Relaxed structures from a DFT study of the gas-phase protolysis Ru(C2H5)Cp(CO)2 + HI → Ru(C2H5)I(CO)2 + CpH

They can include metastable forms and fragments. Learned potentials proposed many of the starting structures.

A free molecule (4 C, 5 H, 1 I, 2 O and 1 Ru atoms, singlet), relaxed in ωB97X-D3(BJ):
13
pbc="F F F"
Ru 0.13 -0.603 0.78
C -0.386 0.346 -0.928
H -0.81 -0.357 -1.655
H -0.995 1.256 -0.862
C 1.1 0.578 -1.064
H 1.56 0.043 -1.906
H 1.692 0.136 -0.176
H 1.396 1.636 -1.05
C -0.18 0.975 1.745
O -0.382 1.933 2.336
C -1.484 -1.31 1.343
O -2.51 -1.724 1.627
I 0.87 -2.909 -0.189

The products' complex (9 C, 11 H, 1 I, 2 O and 1 Ru atoms, singlet), relaxed in ωB97X-D3(BJ):
24
pbc="F F F"
Ru -0.929 0.326 -0.264
C -0.901 1.381 -2.036
H -1.509 0.941 -2.834
H -1.053 2.467 -1.982
C 0.543 0.951 -2.037
H 0.793 0.229 -2.826
H 1.272 1.773 -1.997
H 0.824 0.342 -1.087
C 1.47 -0.024 1.851
H 1.923 0.853 2.318
C 0.018 -0.332 1.884
H -0.687 0.116 2.587
C -0.205 -1.483 1.157
H -1.105 -2.094 1.205
C 1.127 -2.028 0.69
H 1.167 -2.234 -0.391
C 2.108 -0.987 1.16
H 3.179 -1.022 0.948
C -0.672 1.972 0.61
O -0.554 2.993 1.111
C -2.729 0.323 0.156
O -3.849 0.34 0.387
I -1.55 -1.809 -1.803
H 1.316 -2.995 1.193
